Relaxed structures: Fm-3m Al(100) on R-3m CaCN2(01-12)

12 cells of Al(100) on 5 of CaCN2(01-12), with [02-1] along [4-3-11]; the film is strained by +3.1% and +0.8% in the plane and −1.9% along its normal. The learned potential PET-MAD placed the film on the substrate, for up to three pairs of terminations. DFT then relaxed up to 6 Å on each side of the interface, with the rest of the substrate held and the rest of the film rigid, and the same atoms of each slab alone.

The interface (Al72C35Ca35N70), relaxed in r2SCAN+rVV10:
212
Lattice="-7.3338 5.3789 0 -3.6669 -10.7578 0 0 0 44.8" pbc="T T F"
N -5.499 -9.076 6.968
N -9.165 -3.698 6.968
N -5.499 -3.697 6.968
N -1.832 -3.697 6.968
N -5.499 1.681 6.968
C -9.165 -4.857 7.332
C -5.498 -4.857 7.332
C -1.831 -4.857 7.332
C -5.498 0.521 7.332
C -1.831 0.521 7.332
Ca -7.33 -7.609 7.41
Ca -3.664 -7.609 7.41
Ca -7.33 -2.231 7.41
Ca -3.664 -2.231 7.41
Ca -7.33 3.148 7.41
N -9.164 -6.034 7.723
N -5.497 -6.034 7.723
N -9.164 -0.655 7.723
N -5.497 -0.655 7.723
N -1.83 -0.655 7.723
N -7.334 -7.792 9.81
N -3.667 -7.792 9.81
N -7.334 -2.413 9.81
N -3.667 -2.413 9.81
N -7.334 2.966 9.81
Ca -9.166 -6.234 10.229
Ca -5.499 -6.234 10.229
Ca -9.165 -0.855 10.229
Ca -5.499 -0.855 10.229
Ca -1.832 -0.855 10.229
C -3.667 -8.927 10.271
C -7.334 -3.548 10.271
C -3.667 -3.548 10.271
C -7.334 1.831 10.271
C -3.667 1.831 10.271
N -3.666 -10.062 10.732
N -7.333 -4.683 10.732
N -3.666 -4.683 10.732
N -7.333 0.696 10.732
N -3.666 0.696 10.732
N -9.167 -6.558 12.69
N -5.5 -6.558 12.69
N -9.167 -1.179 12.69
N -5.5 -1.179 12.69
N -1.833 -1.179 12.69
Ca -3.667 -10.379 13.174
C -5.5 -7.689 13.174
Ca -7.334 -5 13.174
Ca -3.667 -5 13.174
C -9.167 -2.31 13.174
C -5.5 -2.31 13.174
C -1.834 -2.31 13.174
Ca -7.334 0.379 13.174
Ca -3.667 0.379 13.174
C -5.5 3.069 13.174
N -5.5 -8.82 13.658
N -9.167 -3.441 13.658
N -5.5 -3.441 13.658
N -1.834 -3.441 13.658
N -5.5 1.938 13.658
N -3.667 -10.687 15.609
N -7.334 -5.308 15.609
N -3.667 -5.308 15.609
N -7.334 0.071 15.609
N -3.667 0.071 15.609
Ca -5.5 -9.129 16.093
C -7.334 -6.439 16.093
C -3.667 -6.439 16.093
Ca -9.167 -3.75 16.093
Ca -5.5 -3.75 16.093
Ca -1.834 -3.75 16.093
C -7.334 -1.06 16.093
C -3.667 -1.06 16.093
Ca -5.5 1.629 16.093
C -7.334 4.319 16.093
N -7.334 -7.57 16.578
N -3.667 -7.57 16.578
N -7.334 -2.191 16.578
N -3.667 -2.191 16.578
N -7.334 3.188 16.578
N -9.167 -4.058 18.529
N -5.5 -4.058 18.529
N -1.833 -4.058 18.529
N -5.5 1.321 18.529
N -1.833 1.321 18.529
Ca -7.334 -7.879 19.013
Ca -3.667 -7.879 19.013
C -9.167 -5.189 19.013
C -5.5 -5.189 19.013
C -1.834 -5.189 19.013
Ca -7.334 -2.5 19.013
Ca -3.667 -2.5 19.013
C -5.5 0.19 19.013
C -1.833 0.19 19.013
Ca -7.334 2.879 19.013
N -9.167 -6.32 19.497
N -5.5 -6.32 19.497
N -9.167 -0.941 19.497
N -5.5 -0.941 19.497
N -1.833 -0.941 19.497
N -3.666 -8.175 21.442
N -3.645 -2.776 21.449
N -7.352 -2.834 21.452
N -7.352 2.561 21.456
N -3.64 2.562 21.455
C -3.613 -9.307 21.913
Ca -9.152 -6.654 21.922
Ca -5.484 -6.587 21.915
C -3.624 -3.9 21.941
Ca -5.52 -1.28 21.939
Ca -9.168 -1.247 21.908
Ca -1.829 -1.161 21.907
C -3.709 1.434 21.937
C -7.356 -3.95 21.968
C -7.347 1.441 21.958
N -3.562 -10.439 22.386
N -3.609 -5.025 22.436
N -3.777 0.305 22.418
N -7.356 -5.066 22.482
N -7.341 0.317 22.462
N -5.42 -6.829 24.295
N -9.172 -1.603 24.334
N -1.803 -1.505 24.279
N -5.53 -1.674 24.4
N -5.53 3.739 24.352
C -5.466 -8.052 24.479
N -5.516 -9.25 24.643
Ca -3.627 -10.633 24.843
C -1.793 -2.597 24.811
Ca -7.296 -5.516 24.912
Ca -3.64 -5.359 24.855
C -5.521 -2.776 24.924
C -9.032 -2.675 24.894
Ca -7.381 -0.021 24.859
Ca -3.669 0.033 24.875
C -5.624 2.661 24.91
N -1.783 -3.667 25.441
N -5.504 -3.894 25.461
N -8.903 -3.752 25.493
N -5.711 1.58 25.514
Al -5.513 -4.402 27.499
Al -8.428 -3.708 27.53
Al -1.799 -3.102 27.472
Al -6.178 1.593 27.549
Al -6.398 -7.196 27.816
Al -3.831 -8.252 27.879
Al -9.154 -6.414 27.88
Al -2.873 -5.653 27.936
Al -4.376 -1.811 27.865
Al -7.296 -1.05 27.876
Al -0.923 -0.257 27.892
Al -3.481 0.787 27.989
Al -7.31 -5.451 29.701
Al -10.071 -4.631 29.732
Al -3.654 -3.732 29.695
Al -6.359 -2.856 29.655
Al -9.132 -1.992 29.722
Al -5.487 -0.127 29.737
Al -8.255 0.755 29.669
Al -4.554 2.563 29.737
Al -7.315 3.339 29.677
Al -5.463 -9.099 29.847
Al -4.63 -6.387 29.8
Al -2.678 -1.106 29.822
Al -9.151 -6.425 31.733
Al -2.701 -5.53 31.741
Al -5.462 -4.615 31.748
Al -8.225 -3.741 31.73
Al -1.821 -2.871 31.748
Al -4.591 -1.954 31.748
Al -7.317 -1.053 31.745
Al -6.396 1.641 31.727
Al -3.641 -8.198 31.762
Al -6.427 -7.309 31.771
Al -0.866 -0.166 31.765
Al -3.645 0.726 31.758
Al -5.479 -9.117 33.714
Al -4.562 -6.427 33.714
Al -7.312 -5.531 33.714
Al -10.062 -4.634 33.714
Al -3.645 -3.738 33.714
Al -6.395 -2.841 33.714
Al -9.146 -1.945 33.714
Al -2.728 -1.048 33.714
Al -5.479 -0.152 33.714
Al -8.229 0.745 33.714
Al -4.562 2.538 33.714
Al -7.312 3.434 33.714
Al -3.645 -8.221 35.696
Al -6.395 -7.325 35.696
Al -9.146 -6.428 35.696
Al -2.728 -5.532 35.696
Al -5.479 -4.635 35.696
Al -8.229 -3.739 35.696
Al -1.812 -2.842 35.696
Al -4.562 -1.946 35.696
Al -7.312 -1.049 35.696
Al -0.895 -0.153 35.696
Al -3.645 0.744 35.696
Al -6.395 1.64 35.696
Al -5.479 -9.119 37.696
Al -4.562 -6.43 37.696
Al -7.312 -5.533 37.696
Al -10.062 -4.637 37.696
Al -3.645 -3.74 37.696
Al -6.396 -2.844 37.696
Al -9.146 -1.947 37.696
Al -2.729 -1.051 37.696
Al -5.479 -0.155 37.696
Al -8.229 0.742 37.696
Al -4.562 2.535 37.696
Al -7.312 3.431 37.696

The strained slab of Fm-3m Al(100) alone (Al72), relaxed in r2SCAN+rVV10:
72
Lattice="-7.3338 5.3789 0 -3.6669 -10.7578 0 0 0 23.04" pbc="T T F"
Al -3.626 -8.258 6.598
Al -6.376 -7.361 6.598
Al -9.126 -6.465 6.598
Al -2.709 -5.568 6.598
Al -5.459 -4.672 6.598
Al -8.209 -3.775 6.598
Al -1.792 -2.879 6.598
Al -4.542 -1.982 6.598
Al -7.292 -1.086 6.598
Al -0.875 -0.189 6.598
Al -3.626 0.707 6.598
Al -6.376 1.604 6.598
Al -5.459 -9.154 8.538
Al -4.542 -6.465 8.538
Al -7.292 -5.568 8.538
Al -10.043 -4.672 8.538
Al -3.626 -3.775 8.538
Al -6.376 -2.879 8.538
Al -9.126 -1.982 8.538
Al -2.709 -1.086 8.538
Al -5.459 -0.189 8.538
Al -8.209 0.707 8.538
Al -4.542 2.5 8.538
Al -7.292 3.397 8.538
Al -3.626 -8.257 10.55
Al -6.376 -7.361 10.55
Al -9.126 -6.464 10.549
Al -2.709 -5.568 10.549
Al -5.459 -4.671 10.55
Al -8.209 -3.775 10.549
Al -1.792 -2.878 10.549
Al -4.542 -1.982 10.55
Al -7.292 -1.085 10.549
Al -0.875 -0.189 10.549
Al -3.625 0.707 10.549
Al -6.376 1.604 10.549
Al -5.459 -9.153 12.515
Al -4.542 -6.464 12.515
Al -7.292 -5.567 12.515
Al -10.043 -4.671 12.515
Al -3.626 -3.775 12.515
Al -6.376 -2.878 12.515
Al -9.126 -1.981 12.515
Al -2.709 -1.085 12.515
Al -5.459 -0.189 12.515
Al -8.209 0.708 12.515
Al -4.542 2.501 12.515
Al -7.292 3.397 12.515
Al -3.626 -8.258 14.497
Al -6.376 -7.361 14.497
Al -9.126 -6.465 14.497
Al -2.709 -5.568 14.497
Al -5.459 -4.672 14.497
Al -8.209 -3.775 14.497
Al -1.792 -2.879 14.497
Al -4.542 -1.983 14.497
Al -7.293 -1.086 14.497
Al -0.875 -0.189 14.497
Al -3.626 0.707 14.497
Al -6.376 1.603 14.497
Al -5.459 -9.156 16.497
Al -4.542 -6.467 16.497
Al -7.293 -5.57 16.497
Al -10.043 -4.674 16.497
Al -3.626 -3.777 16.497
Al -6.376 -2.881 16.497
Al -9.126 -1.984 16.497
Al -2.709 -1.088 16.497
Al -5.459 -0.191 16.497
Al -8.209 0.705 16.497
Al -4.542 2.498 16.497
Al -7.293 3.395 16.497
